Relaxed structures from a DFT study of these cases:
- an O vacancy with added 2 H near the interface of SiO2 on the polar faces of 4H-SiC
- an O vacancy near the interface of SiO2 on the polar faces of 4H-SiC

They can include metastable forms and reference structures, such as a clean host or a free molecule. Learned potentials proposed many of the starting structures, and made any amorphous part.

A periodic cell (C91H10O62Si120, charge +4), relaxed in r2SCAN:
283
Lattice="11.0972 0 0 -0.4268 11.089 0 -0.8096 0.6209 25.9901" pbc="T T T"
C 4.061 4.64 0.498
C 3.173 7.629 0.618
C 7.961 1.042 0.733
C 4.929 1.641 0.65
C 0.974 5.305 0.722
C 6.16 6.866 0.694
C 8.276 9.033 0.692
C 10.85 0.118 0.754
C 1.887 2.387 0.757
C 10.014 3.055 0.779
C 7.035 3.894 0.774
C 9.186 6.07 0.811
C 0.185 8.293 0.798
C 5.306 9.821 0.78
C 2.318 10.563 0.751
Si 3.625 2.906 1.225
Si 2.756 5.859 1.156
Si 6.597 2.179 1.336
Si 5.74 5.135 1.28
Si 7.855 7.325 1.338
Si 4.88 8.088 1.319
Si 1.898 8.822 1.327
Si 7.036 10.325 1.26
Si 1.46 0.666 1.364
Si 0.606 3.583 1.371
Si 8.739 4.321 1.38
Si -0.223 6.589 1.424
Si 9.984 9.505 1.361
Si 4.034 11.046 1.35
Si 9.634 1.369 1.485
C 2.755 5.848 3.128
C 6.599 2.157 3.236
C 3.623 2.905 3.165
C 5.733 5.116 3.195
C 7.88 7.323 3.234
C 4.883 8.076 3.217
C 1.909 8.809 3.228
C 7.038 10.316 3.195
C 4.039 11.041 3.24
C 1.471 0.674 3.256
C 9.605 1.395 3.331
C 0.621 3.615 3.263
C 8.739 4.361 3.266
C -0.218 6.576 3.289
C 10.003 9.527 3.256
Si 6.175 0.436 3.846
Si 3.188 1.184 3.837
Si 5.315 3.393 3.827
Si 2.342 4.131 3.807
Si 7.443 5.599 3.842
Si 4.454 6.344 3.809
Si 1.5 7.077 3.837
Si 6.598 8.575 3.822
Si 3.611 9.311 3.847
Si 0.214 1.901 3.906
Si 8.303 2.638 3.879
Si 10.449 4.849 3.881
Si 9.586 7.809 3.873
Si 0.623 10.031 3.86
Si 8.731 10.758 3.885
C 5.32 3.388 5.749
C 2.344 4.13 5.741
C 4.463 6.346 5.736
C 6.6 8.569 5.744
C 6.178 0.429 5.761
C 3.19 1.178 5.757
C 0.207 1.904 5.8
C 8.305 2.64 5.782
C 10.447 4.856 5.781
C 7.45 5.601 5.757
C 1.495 7.079 5.754
C 9.591 7.814 5.774
C 3.614 9.31 5.759
C 0.629 10.036 5.771
C 8.733 10.766 5.786
Si 4.891 8.074 6.348
Si 1.49 0.673 6.379
Si 9.589 1.407 6.378
Si 6.593 2.151 6.367
Si 3.618 2.898 6.361
Si 0.641 3.633 6.373
Si 8.734 4.368 6.364
Si 5.74 5.113 6.35
Si 2.767 5.851 6.36
Si -0.215 6.585 6.362
Si 7.877 7.332 6.352
Si 1.913 8.806 6.368
Si 10.02 9.54 6.377
Si 7.023 10.286 6.373
Si 4.043 11.034 6.366
C 1.493 0.676 8.293
C 9.591 1.41 8.287
C 6.595 2.148 8.29
C 3.622 2.892 8.285
C 0.642 3.633 8.287
C 8.74 4.367 8.279
C 5.743 5.113 8.275
C 2.765 5.852 8.28
C -0.216 6.588 8.272
C 7.879 7.336 8.267
C 4.892 8.076 8.267
C 1.914 8.807 8.284
C 10.024 9.546 8.286
C 7.023 10.291 8.291
C 4.045 11.032 8.291
Si 9.168 6.103 8.849
Si 7.885 0.926 8.896
Si 4.891 1.662 8.913
Si 1.922 2.402 8.899
Si 10.033 3.131 8.872
Si 7.025 3.873 8.859
Si 4.032 4.615 8.883
Si 1.062 5.358 8.892
Si 6.167 6.848 8.861
Si 3.194 7.577 8.894
Si 0.208 8.311 8.886
Si 8.311 9.064 8.871
Si 5.316 9.796 8.896
Si 2.344 10.531 8.896
Si -0.644 11.274 8.889
C 7.892 0.932 10.835
C 1.93 2.406 10.826
C 10.041 3.123 10.805
C 7.029 3.873 10.788
C 4.023 4.615 10.817
C 1.059 5.354 10.821
C 9.161 6.1 10.766
C 6.164 6.853 10.781
C 3.197 7.581 10.823
C 0.204 8.305 10.802
C 8.314 9.077 10.795
C 5.319 9.8 10.834
C 2.344 10.533 10.819
C -0.638 11.278 10.804
C 4.895 1.664 10.889
Si 8.759 4.359 11.271
Si 5.732 5.116 11.315
Si 7.88 7.352 11.316
Si 1.498 0.681 11.402
Si 9.613 1.402 11.423
Si 6.617 2.159 11.427
Si 0.65 3.626 11.417
Si 2.761 5.865 11.437
Si -0.23 6.578 11.39
Si 4.892 8.081 11.446
Si 1.908 8.809 11.415
Si 10.037 9.552 11.388
Si 7.026 10.294 11.409
Si 3.611 2.911 11.479
Si 4.033 11.008 11.454
C 8.667 4.418 13.217
C 5.718 5.12 13.229
C 1.508 0.685 13.295
C 0.632 3.608 13.345
C -0.266 6.554 13.323
C 7.879 7.377 13.259
C 1.885 8.819 13.308
C 10.033 9.551 13.275
C 7.032 10.299 13.342
C 9.632 1.402 13.389
C 6.629 2.175 13.447
C 2.765 5.883 13.359
C 4.903 8.086 13.407
C 3.611 2.94 13.5
Si 7.396 5.676 13.463
C 4.025 10.996 13.481
Si 10.441 4.818 13.843
Si 6.183 0.42 13.856
Si 3.172 1.181 13.94
Si 8.386 2.657 13.894
Si 4.488 6.353 13.925
Si 1.438 7.109 13.92
Si 9.605 7.827 13.866
Si 0.627 10.052 13.899
Si 8.761 10.75 13.94
Si 0.253 1.885 13.982
Si 5.362 3.448 13.986
Si 2.27 4.219 14.043
Si 6.616 8.576 13.979
Si 3.543 9.213 14.067
C 9.085 4.08 14.89
H 1.256 7.185 15.362
O 4.774 6.196 15.534
O 9.488 7.92 15.489
H 6.128 0.431 15.612
O 0.449 1.718 15.628
O 5.613 3.701 15.592
O 1.927 4.492 15.637
H 8.497 4.649 15.618
O 6.956 8.594 15.598
O 0.649 10.237 15.554
O 8.728 10.511 15.57
O 2.936 1.052 15.695
O 3.329 8.968 15.685
Si 8.463 9.003 16.16
Si 1.352 0.552 16.307
H 3.653 1.256 16.376
Si 5.175 4.973 16.53
Si 2.355 5.124 17.09
O 2.39 6.739 17.078
Si 3.042 8.225 17.136
Si 6.251 0.685 17.189
O 7.524 1.64 17.254
O 3.847 4.54 17.329
O 4.834 1.46 17.506
O 6.248 5.362 17.65
O 8.719 8.956 17.718
O 4.5 8.079 17.797
O 5.96 10.307 17.782
O 1.605 0.435 17.875
O 10.04 1.481 17.99
O 2.068 9.129 18.052
O 1.48 4.543 18.305
Si 8.617 2.12 18.401
O 8.702 3.743 18.4
H -0.329 1.75 18.568
O 8.933 6.444 18.634
Si 5.529 8.959 18.659
Si 8.385 7.941 18.946
Si 4.549 2.196 19.029
O 6.766 8.012 19.029
Si 1.442 10.298 18.99
O 3.007 2.59 19.195
O 5.55 3.412 19.212
Si 5.906 4.998 19.246
Si 8.726 5.028 19.418
Si 1.888 3.685 19.642
O 0.016 10.003 19.643
O 8.06 1.48 19.772
H 4.818 5.806 19.782
O 5.036 1.04 20.01
O 4.811 9.479 19.979
O 0.543 2.915 20.135
O 7.26 5.15 20.101
O 2.488 10.674 20.17
O 9.043 8.521 20.274
O 9.854 4.8 20.531
Si 4.056 10.74 20.637
O 2.436 4.628 20.844
Si 10.051 9.655 20.835
O 9.175 10.951 21.239
Si 8.621 1.155 21.272
Si -0.495 3.556 21.262
O 9.535 2.436 21.667
O 1.045 6.684 21.726
O -0.24 9.015 22.069
O 7.318 0.963 22.206
Si 1.658 5.244 22.16
O 4.502 10.763 22.168
O 0.431 4.18 22.438
Si 0.202 7.622 22.757
Si 5.611 11.545 23.088
O 9.975 6.777 23.188
O 2.537 5.504 23.481
O 5.215 1.577 23.857
O 1.163 7.909 24.026
O 8.838 4.46 24.089
O 4.103 3.704 24.216
O 9.763 2.037 24.294
O 5.079 5.993 24.303
O 3.949 8.195 24.257
O 6.692 8.236 24.274
O 2.388 10.122 24.32
O 8.698 10.389 24.314
O 6.143 10.625 24.277
O -0.005 11.235 24.322
O 2.612 1.592 24.363
Si 9.591 5.876 24.472
Si 3.68 5.181 24.599
Si 4.059 2.216 24.761
Si 5.328 7.514 24.811
Si 2.452 8.568 24.754
Si 7.318 9.666 24.824
Si 1.495 11.322 24.894
Si 9.63 11.633 24.875
Si 8.8 3.123 25.037
O 7.454 2.13 25.324
O -0.087 5.667 25.282
O 8.557 6.768 25.353
H 0.997 3.021 25.651
H 6.259 4.503 25.668
H -0.645 8.865 25.692
H 4.464 10.452 25.677

A periodic cell (C91H10O62Si120, charge +4), relaxed in r2SCAN:
283
Lattice="11.0972 0 0 -0.4268 11.089 0 -0.8096 0.6209 25.9901" pbc="T T T"
C 4.063 4.631 0.501
C 3.18 7.618 0.621
C 7.967 1.029 0.727
C 4.924 1.638 0.658
C 0.979 5.295 0.723
C 6.161 6.853 0.692
C 8.27 9.026 0.672
C 2.323 10.549 0.746
C 10.854 0.105 0.754
C 1.89 2.376 0.754
C 10.019 3.046 0.78
C 7.039 3.882 0.767
C 9.187 6.059 0.811
C 0.185 8.28 0.793
C 5.311 9.812 0.771
Si 3.623 2.899 1.234
Si 2.759 5.848 1.162
Si 6.602 2.169 1.332
Si 5.744 5.122 1.281
Si 7.857 7.315 1.332
Si 4.886 8.079 1.32
Si 1.899 8.808 1.327
Si 7.039 10.314 1.263
Si 4.036 11.035 1.349
Si 1.464 0.653 1.362
Si 0.611 3.573 1.374
Si 8.742 4.31 1.382
Si -0.221 6.578 1.425
Si 9.982 9.491 1.355
Si 9.638 1.357 1.485
C 2.758 5.836 3.126
C 6.604 2.143 3.229
C 3.625 2.894 3.165
C 5.737 5.103 3.19
C 7.883 7.311 3.225
C 4.887 8.063 3.212
C 1.912 8.794 3.223
C 10.003 9.512 3.248
C 7.042 10.302 3.191
C 4.043 11.027 3.234
C 1.475 0.66 3.25
C 9.609 1.382 3.327
C 0.624 3.602 3.261
C 8.742 4.348 3.263
C -0.215 6.562 3.286
Si 6.179 0.423 3.843
Si 3.191 1.17 3.834
Si 5.319 3.379 3.825
Si 2.344 4.119 3.81
Si 7.446 5.586 3.84
Si 4.458 6.33 3.809
Si 1.501 7.063 3.837
Si 6.602 8.56 3.821
Si 3.614 9.297 3.844
Si 0.218 1.888 3.904
Si 8.306 2.625 3.878
Si 10.451 4.835 3.881
Si 9.588 7.795 3.87
Si 0.625 10.017 3.854
Si 8.735 10.745 3.882
C 3.195 1.163 5.748
C 5.324 3.373 5.742
C 2.346 4.115 5.738
C 4.466 6.329 5.731
C 1.497 7.063 5.75
C 6.604 8.553 5.738
C 6.181 0.415 5.754
C 0.211 1.888 5.793
C 8.308 2.626 5.777
C 10.449 4.84 5.777
C 7.453 5.586 5.751
C 9.593 7.798 5.768
C 3.617 9.294 5.752
C 0.632 10.019 5.761
C 8.737 10.752 5.78
Si 4.895 8.056 6.344
Si 1.494 0.656 6.37
Si 9.593 1.394 6.375
Si 6.597 2.139 6.364
Si 3.622 2.883 6.356
Si 0.642 3.617 6.373
Si 8.736 4.354 6.366
Si 5.745 5.098 6.351
Si 2.77 5.835 6.359
Si -0.215 6.569 6.362
Si 7.88 7.313 6.354
Si 1.916 8.789 6.362
Si 10.024 9.523 6.37
Si 7.026 10.27 6.366
Si 4.047 11.018 6.358
C 1.497 0.657 8.279
C 9.596 1.397 8.28
C 6.599 2.137 8.285
C 3.626 2.876 8.274
C 0.642 3.615 8.283
C 8.741 4.352 8.275
C 5.748 5.095 8.27
C 2.768 5.834 8.272
C -0.217 6.568 8.269
C 7.883 7.314 8.262
C 4.896 8.055 8.257
C 1.917 8.787 8.275
C 10.029 9.527 8.272
C 7.027 10.273 8.277
C 4.049 11.014 8.28
Si 7.889 0.909 8.879
Si 4.895 1.647 8.897
Si 1.925 2.385 8.886
Si 10.029 3.121 8.88
Si 7.031 3.864 8.87
Si 4.038 4.599 8.884
Si 1.064 5.341 8.887
Si 9.167 6.081 8.864
Si 6.171 6.828 8.869
Si 3.198 7.557 8.887
Si 0.21 8.289 8.88
Si 8.316 9.041 8.861
Si 5.32 9.772 8.879
Si 2.346 10.511 8.88
Si -0.64 11.254 8.874
C 7.895 0.912 10.812
C 1.936 2.384 10.806
C 10.033 3.116 10.811
C 7.036 3.865 10.803
C 4.035 4.598 10.804
C 1.061 5.336 10.809
C 9.159 6.077 10.78
C 6.166 6.833 10.777
C 3.201 7.559 10.813
C 0.21 8.28 10.793
C 8.322 9.046 10.767
C 5.323 9.774 10.818
C 2.345 10.508 10.807
C -0.631 11.254 10.781
C 4.9 1.644 10.876
Si 1.499 0.662 11.381
Si 9.62 1.381 11.394
Si 6.626 2.15 11.39
Si 0.655 3.606 11.396
Si 8.752 4.354 11.353
Si 5.739 5.109 11.364
Si 2.765 5.839 11.422
Si -0.234 6.553 11.391
Si 7.875 7.326 11.353
Si 4.898 8.05 11.442
Si 1.913 8.78 11.405
Si 10.037 9.526 11.366
Si 7.043 10.263 11.357
Si 4.037 10.984 11.406
Si 3.615 2.9 11.46
C 5.723 5.111 13.226
C 7.871 7.364 13.223
C 1.513 0.66 13.276
C 9.642 1.365 13.336
C 0.652 3.582 13.311
C 8.653 4.414 13.305
C 2.756 5.86 13.34
C -0.267 6.528 13.33
C 1.893 8.793 13.298
C 10.039 9.522 13.251
C 7.043 10.275 13.301
C 4.902 8.057 13.411
C 6.638 2.155 13.457
C 3.619 2.918 13.474
C 4.033 10.968 13.495
Si 6.194 0.399 13.66
Si 10.455 4.776 13.835
Si 7.374 5.695 13.826
Si 9.577 7.801 13.849
Si 3.178 1.169 13.906
Si 0.251 1.866 13.935
Si 8.414 2.62 13.875
Si 4.481 6.309 13.914
Si 1.434 7.082 13.907
Si 0.628 10.02 13.867
Si 8.774 10.729 13.895
Si 5.362 3.45 13.969
Si 2.277 4.193 14.012
Si 6.629 8.55 13.95
Si 3.549 9.173 14.069
C 9.215 3.926 14.919
H 7.341 5.768 15.303
H 1.278 7.161 15.353
O 9.482 7.926 15.48
O 0.659 10.204 15.526
O 8.736 10.518 15.528
O 0.425 1.689 15.606
O 5.57 3.663 15.593
O 1.935 4.452 15.622
O 4.658 6.144 15.553
O 6.942 8.622 15.582
O 2.929 1.044 15.654
H 8.658 4.467 15.678
O 3.319 8.917 15.695
Si 8.454 9.017 16.125
Si 1.372 0.524 16.247
H 3.632 1.318 16.342
Si 5.136 4.93 16.521
H 10.276 2.03 16.998
Si 2.329 5.077 17.08
O 2.353 6.692 17.118
Si 3.001 8.183 17.135
O 3.814 4.456 17.364
O 4.63 1.628 17.47
O 7.192 1.717 17.592
O 9.844 1.562 17.722
O 6.169 5.325 17.685
O 8.701 9 17.692
O 1.59 0.438 17.82
O 5.737 10.319 17.785
O 4.436 8.018 17.859
Si 5.979 0.79 18.022
O 2.048 9.118 18.058
O 1.433 4.493 18.285
Si 8.551 2.178 18.433
O 8.648 3.794 18.515
O 8.908 6.506 18.707
Si 5.473 8.92 18.665
Si 4.35 2.399 18.945
Si 8.385 8.022 18.946
Si 1.446 10.34 18.941
O 6.759 8.048 19.011
Si 5.81 5.101 19.288
O 2.846 2.538 19.366
O 5.354 3.523 19.405
Si 8.653 5.105 19.502
O 5.237 0.997 19.6
Si 1.75 3.724 19.69
O 0.08 10.062 19.706
O 8.248 1.408 19.811
H 4.75 5.972 19.778
O 4.844 9.46 20.046
O 2.581 10.819 20.025
O 7.165 5.229 20.139
O 0.403 3.022 20.205
O 9.014 8.677 20.257
Si 4.106 10.785 20.542
O 9.745 4.915 20.654
O 2.377 4.678 20.842
Si 10.086 9.723 20.877
Si 8.71 1.204 21.359
Si -0.573 3.674 21.356
O 9.294 11.034 21.388
O 1.045 6.735 21.733
O 9.472 2.554 21.781
O 4.49 11.096 22.032
O -0.242 9.025 22.095
O 7.352 1.032 22.215
Si 1.648 5.299 22.184
O 0.404 4.269 22.504
Si 0.191 7.638 22.784
Si 6.069 0.551 23.091
O 9.968 6.785 23.199
O 2.555 5.557 23.48
O 5.268 1.614 23.944
O 8.856 4.446 24.085
O 1.15 7.911 24.054
O 4.036 3.694 24.195
O 6.112 10.561 24.159
O 9.807 2.033 24.306
O 5.09 5.966 24.308
O 3.951 8.166 24.25
O 6.697 8.21 24.274
O 2.407 10.103 24.311
O 8.674 10.407 24.305
O 0 11.197 24.326
O 2.628 1.556 24.35
Si 9.598 5.866 24.477
Si 3.676 5.181 24.606
Si 4.044 2.221 24.783
Si 5.333 7.491 24.814
Si 2.46 8.551 24.764
Si 7.3 9.66 24.8
Si 1.503 11.294 24.892
Si 9.64 11.62 24.882
Si 8.827 3.111 25.041
O 7.496 2.093 25.317
O -0.079 5.66 25.281
O 8.554 6.747 25.354
H 1.002 3.013 25.648
H 6.268 4.494 25.662
H -0.642 8.849 25.687
H 4.471 10.442 25.667

A periodic cell (C91H10O62Si120, charge +3, net moment 1 μB), relaxed in r2SCAN:
283
Lattice="11.0972 0 0 -0.4268 11.089 0 -0.8096 0.6209 25.9901" pbc="T T T"
C 4.061 4.631 0.503
C 3.176 7.619 0.623
C 7.964 1.031 0.731
C 4.923 1.638 0.659
C 0.977 5.296 0.726
C 6.158 6.854 0.695
C 8.266 9.028 0.672
C 2.32 10.55 0.749
C 10.851 0.106 0.757
C 1.887 2.377 0.757
C 10.016 3.047 0.783
C 7.036 3.883 0.771
C 9.185 6.061 0.812
C 0.182 8.282 0.795
C 5.309 9.813 0.773
Si 3.621 2.898 1.239
Si 2.757 5.849 1.168
Si 6.599 2.17 1.339
Si 5.741 5.122 1.288
Si 7.854 7.317 1.336
Si 4.882 8.08 1.326
Si 1.896 8.809 1.333
Si 7.035 10.316 1.27
Si 1.462 0.654 1.368
Si 0.608 3.574 1.38
Si 8.739 4.312 1.387
Si -0.224 6.578 1.429
Si 9.979 9.493 1.36
Si 4.034 11.036 1.354
Si 9.634 1.359 1.491
C 2.755 5.836 3.129
C 6.6 2.144 3.232
C 3.622 2.895 3.167
C 5.734 5.103 3.193
C 7.879 7.313 3.227
C 4.884 8.064 3.215
C 1.908 8.796 3.225
C 9.999 9.513 3.25
C 7.038 10.304 3.193
C 4.039 11.028 3.236
C 1.472 0.661 3.253
C 9.605 1.383 3.33
C 0.621 3.603 3.263
C 8.739 4.349 3.265
C -0.219 6.563 3.287
Si 3.188 1.171 3.842
Si 5.316 3.38 3.834
Si 2.341 4.119 3.818
Si 7.443 5.588 3.847
Si 4.455 6.332 3.816
Si 1.498 7.064 3.843
Si 6.598 8.562 3.829
Si 6.175 0.424 3.852
Si 0.214 1.889 3.911
Si 8.303 2.626 3.886
Si 10.447 4.836 3.888
Si 9.584 7.796 3.877
Si 3.61 9.299 3.852
Si 0.622 10.017 3.861
Si 8.731 10.746 3.89
C 5.32 3.374 5.745
C 2.342 4.115 5.741
C 4.463 6.331 5.733
C 6.6 8.555 5.74
C 6.177 0.416 5.757
C 3.191 1.164 5.751
C 0.206 1.889 5.796
C 8.303 2.627 5.78
C 10.444 4.84 5.779
C 7.449 5.587 5.753
C 1.493 7.064 5.751
C 9.589 7.799 5.769
C 3.614 9.295 5.754
C 0.627 10.02 5.763
C 8.732 10.753 5.782
Si 1.49 0.657 6.38
Si 9.588 1.395 6.386
Si 6.593 2.139 6.377
Si 3.619 2.882 6.367
Si 0.637 3.617 6.381
Si 8.732 4.355 6.375
Si 5.741 5.098 6.361
Si 2.766 5.836 6.367
Si -0.22 6.569 6.37
Si 7.876 7.315 6.362
Si 4.891 8.059 6.354
Si 1.912 8.79 6.371
Si 10.019 9.524 6.378
Si 7.021 10.272 6.379
Si 4.043 11.019 6.371
C 1.492 0.658 8.28
C 9.589 1.397 8.283
C 6.594 2.137 8.288
C 3.622 2.875 8.277
C 0.637 3.615 8.284
C 8.735 4.352 8.276
C 5.744 5.096 8.271
C 2.764 5.834 8.273
C -0.222 6.569 8.27
C 7.878 7.316 8.262
C 4.892 8.059 8.26
C 1.913 8.788 8.275
C 10.024 9.528 8.272
C 7.021 10.275 8.28
C 4.044 11.015 8.284
Si 7.88 0.91 8.899
Si 4.893 1.645 8.921
Si 1.922 2.384 8.893
Si 10.023 3.121 8.888
Si 7.026 3.861 8.884
Si 4.035 4.599 8.891
Si 1.059 5.342 8.893
Si 9.161 6.082 8.871
Si 6.166 6.83 8.876
Si 3.195 7.559 8.894
Si 0.205 8.291 8.885
Si 8.309 9.045 8.874
Si 5.315 9.777 8.9
Si 2.343 10.512 8.894
Si -0.646 11.255 8.88
C 7.886 0.914 10.818
C 1.931 2.384 10.807
C 10.027 3.116 10.813
C 7.029 3.86 10.801
C 4.031 4.599 10.804
C 1.057 5.336 10.81
C 9.154 6.077 10.78
C 6.162 6.835 10.778
C 3.197 7.56 10.814
C 0.204 8.28 10.792
C 8.311 9.053 10.768
C 5.317 9.778 10.824
C 2.345 10.51 10.803
C -0.638 11.255 10.781
C 4.896 1.642 10.881
Si 1.495 0.657 11.38
Si 9.608 1.379 11.4
Si 6.618 2.142 11.446
Si 0.65 3.604 11.399
Si 8.74 4.351 11.357
Si 5.74 5.107 11.364
Si 2.763 5.84 11.424
Si -0.239 6.553 11.393
Si 7.871 7.333 11.355
Si 4.897 8.059 11.447
Si 1.909 8.787 11.404
Si 10.026 9.526 11.367
Si 7.028 10.273 11.405
Si 3.616 2.896 11.463
Si 4.038 10.985 11.465
C 5.719 5.116 13.225
C 7.869 7.367 13.222
C 10.034 9.522 13.249
C 1.502 0.66 13.273
C 9.632 1.366 13.338
C 0.65 3.581 13.314
C 8.652 4.421 13.302
C 2.754 5.859 13.341
C -0.269 6.528 13.328
C 1.887 8.79 13.295
C 7.034 10.282 13.301
C 6.63 2.159 13.42
C 4.901 8.063 13.412
C 4.021 10.965 13.447
C 3.618 2.915 13.471
Si 10.45 4.775 13.831
Si 7.371 5.7 13.82
Si 9.574 7.802 13.844
Si 3.183 1.151 13.883
Si 0.239 1.863 13.931
Si 8.387 2.618 13.864
Si 4.481 6.317 13.91
Si 1.432 7.083 13.903
Si 6.634 8.572 13.947
Si 0.622 10.019 13.859
Si 8.751 10.723 13.89
Si 6.192 0.396 13.977
Si 5.375 3.441 13.957
Si 2.282 4.186 14.007
Si 3.547 9.197 14.053
C 9.203 3.923 14.906
H 7.337 5.771 15.298
H 1.275 7.158 15.349
O 9.489 7.923 15.477
O 0.662 10.199 15.522
O 8.753 10.516 15.531
O 2.926 1.044 15.64
O 0.416 1.682 15.607
O 5.572 3.666 15.587
O 1.95 4.444 15.624
O 4.653 6.148 15.553
O 6.951 8.607 15.587
H 8.647 4.467 15.663
O 3.318 8.921 15.687
Si 8.46 9.017 16.116
Si 1.38 0.522 16.232
H 3.636 1.319 16.313
Si 5.145 4.933 16.507
H 10.261 1.949 16.956
Si 2.344 5.077 17.073
O 2.358 6.692 17.117
Si 3.008 8.183 17.117
O 4.638 1.642 17.435
O 3.83 4.464 17.371
O 7.211 1.722 17.58
O 9.865 1.551 17.741
O 6.184 5.328 17.673
O 8.715 8.998 17.687
O 1.599 0.436 17.809
O 5.755 10.306 17.766
Si 5.987 0.782 17.939
O 4.441 8.013 17.851
O 2.057 9.111 18.055
O 1.452 4.494 18.287
Si 8.564 2.175 18.423
O 8.663 3.793 18.499
Si 5.486 8.914 18.646
O 8.926 6.503 18.701
Si 4.377 2.395 18.919
Si 8.396 8.019 18.932
Si 1.459 10.34 18.926
O 6.77 8.04 19.002
Si 5.827 5.095 19.271
O 2.877 2.541 19.362
O 5.381 3.516 19.392
Si 8.668 5.099 19.486
O 5.253 0.987 19.55
Si 1.777 3.721 19.683
O 0.097 10.062 19.707
O 8.261 1.427 19.813
H 4.769 5.962 19.773
O 4.862 9.458 20.03
O 2.596 10.819 20.01
O 7.182 5.225 20.127
O 0.433 3.015 20.205
O 9.027 8.67 20.248
Si 4.13 10.794 20.505
O 9.76 4.902 20.641
O 2.393 4.678 20.843
Si -1.002 9.72 20.866
Si -0.552 3.667 21.345
Si 8.724 1.206 21.353
O 9.296 11.026 21.379
O 1.051 6.734 21.733
O 9.503 2.545 21.786
O 4.511 11.114 21.998
O -0.241 9.022 22.091
O 7.369 1.046 22.221
Si 1.658 5.297 22.179
O 0.415 4.269 22.499
Si 0.194 7.636 22.781
Si 6.075 0.556 23.075
O 9.971 6.782 23.198
O 2.559 5.555 23.481
O 5.263 1.607 23.937
O 8.855 4.447 24.088
O 1.15 7.911 24.053
O 6.111 10.56 24.142
O 4.042 3.694 24.199
O 9.805 2.035 24.313
O 5.09 5.968 24.311
O 3.948 8.167 24.254
O 6.693 8.212 24.279
O 2.403 10.104 24.314
O 8.672 10.41 24.308
O -0.002 11.201 24.329
O 2.627 1.557 24.353
Si 9.599 5.866 24.479
Si 3.676 5.18 24.611
Si 4.047 2.218 24.785
Si 5.33 7.492 24.82
Si 2.457 8.552 24.768
Si 7.295 9.665 24.8
Si 1.501 11.296 24.897
Si 9.637 11.621 24.887
Si 8.824 3.113 25.046
O 7.49 2.097 25.318
O -0.079 5.661 25.283
O 8.554 6.748 25.354
H 0.999 3.014 25.652
H 6.265 4.495 25.666
H -0.645 8.85 25.689
H 4.47 10.444 25.669
